Orthorhombic MgSiPBi from first principles

MgSiPBi was derived from MgSiPAs (I212121; itself a constructed crystal) by replacing As by Bi.

Structure relaxed by HSE06 in our DFT code. Also run on that structure: G0W0@r2SCAN (VASP). Relaxed separately: r2SCAN (our DFT code).

Computing times, on virtual CPUs of a shared AMD EPYC server
Method | k-points | One run
HSE06 (our DFT code) | 6×6×6 | 64 s on 6 CPUs
r2SCAN (our DFT code) | 6×6×6 | 74 s on 1 CPU
r2SCAN+D4+SOC (our DFT code) | 6×6×6 | 66 s on 2 CPUs
DD-r2SCANH (our DFT code) | 3×3×3 | 64 s on 1 CPU
G0W0@r2SCAN (VASP) | 3×3×3 | not given
evGW@r2SCAN (VASP) | 3×3×3 | not given
One run is the wall time to compute the 8-atom cell from scratch, at fixed geometry with those k-points, plus any analysis of its bands, orbitals and charges, which differs between methods. One run of DD-r2SCANH (our DFT code) leaves out the run for its permittivity.

The G0W0@r2SCAN gap is rough, as its basis and k-mesh aren't fully converged. Spin-orbit coupling is left out of the properties listed below, though the crystal holds Bi. The formation energy's elemental references include orthorhombic P.

The crystal is orthorhombic (I212121). Its primitive cell in extended XYZ format, in Å:
8
Lattice="-2.9563 3.122 5.6159 2.9563 -3.122 5.6159 2.9563 3.122 -5.6159" pbc="T T T"
Mg 0 4.683 1
Mg 0 1.561 4.616
Si 2.956 1.561 1.255
Si 2.956 -1.561 4.361
P 1.478 0.341 0
P 1.478 -0.341 5.616
Bi 1.506 3.122 2.808
Bi 4.407 0 2.808

At 0 K, HSE06 finds no imaginary vibration at the zone centre.

Property | Method and value
Band gap (eV) | HSE06 gives 0.83, G0W0@r2SCAN gives 0.94, r2SCAN gives 0.64
Formation energy (eV/atom) | HSE06 gives −0.129, r2SCAN gives −0.138
Volume per atom (Å³) | HSE06 gives 25.92, r2SCAN gives 26.06
Harmonic-mean electron mass (m_e) | r2SCAN gives 0.165

In HSE06 the gap is direct. evGW@r2SCAN tends to overestimate gaps. The self-consistent evGW@r2SCAN in the program VASP gives a band gap of 0.96 eV. LDA+SOC in the program VASP disagrees on the band gap, giving 0.00 eV. Local-orbital AM05 in the program SIESTA disagrees on the band gap, giving 0.16 eV. The machine-learned potential MACE-MPA-0+D3(BJ) has no result, as it relaxes the crystal to another structure.